Relaxed structures: P63mc InN(10-10) on Fm-3m ThO2(111)

2 cells of InN(10-10) on 3 of ThO2(111), with [1-213] along [1-21]; the film is strained by +3.6% and −3.3% in the plane and +0.3% along its normal. The learned potential PET-MAD placed the film on the substrate, for up to three pairs of terminations. DFT then relaxed up to 6 Å on each side of the interface, with the rest of the substrate held and the rest of the film rigid, and the same atoms of each slab alone.

The strained slab of P63mc InN(10-10) alone (32 In and 32 N atoms), relaxed in r2SCAN+rVV10:
64
Lattice="0 6.8458 0 -5.9287 -3.4229 0 0 0 35.84" pbc="T T F"
N -3.243 0.569 6.636
N -0.279 5.703 6.636
In -5.201 -2.824 6.94
In -2.236 2.31 6.94
In -2.135 -0.934 7.594
In -5.099 0.777 7.594
N -0.256 2.318 7.694
N -3.22 4.029 7.694
N -1.749 -0.268 9.694
N -4.714 1.444 9.693
In -0.663 1.613 9.766
In -3.628 3.324 9.766
In -3.609 -0.066 10.741
In -0.645 5.068 10.741
N -4.705 -1.964 10.769
N -1.741 3.17 10.769
In -5.1 -2.647 12.784
N -3.23 0.592 12.775
In -2.136 2.487 12.784
N -0.266 5.726 12.775
In -2.135 -0.936 13.832
In -5.099 0.775 13.832
N -0.266 2.304 13.84
N -3.23 4.015 13.84
N -1.748 -0.264 15.85
N -4.712 1.447 15.85
In -0.654 1.631 15.859
In -3.618 3.343 15.859
N -4.712 -1.975 16.915
In -3.617 -0.081 16.907
N -1.748 3.159 16.915
In -0.653 5.054 16.907
In -5.1 -2.647 18.934
N -3.23 0.592 18.925
In -2.136 2.487 18.934
N -0.266 5.726 18.925
In -2.135 -0.936 19.982
In -5.099 0.775 19.982
N -0.266 2.304 19.99
N -3.23 4.015 19.99
N -1.748 -0.264 22
N -4.712 1.447 22
In -0.654 1.631 22.009
In -3.618 3.343 22.009
N -4.712 -1.975 23.065
In -3.617 -0.081 23.057
N -1.748 3.159 23.065
In -0.653 5.054 23.057
In -5.089 -2.63 25.096
N -3.222 0.603 25.075
In -2.125 2.504 25.096
N -0.258 5.737 25.075
In -2.143 -0.953 26.066
In -5.107 0.758 26.066
N -0.266 2.3 26.151
N -3.23 4.012 26.151
N -1.735 -0.249 28.154
N -4.699 1.462 28.154
In -0.648 1.639 28.247
In -3.613 3.35 28.247
In -3.715 -0.258 28.886
In -0.751 4.877 28.886
N -4.721 -1.991 29.201
N -1.757 3.143 29.201
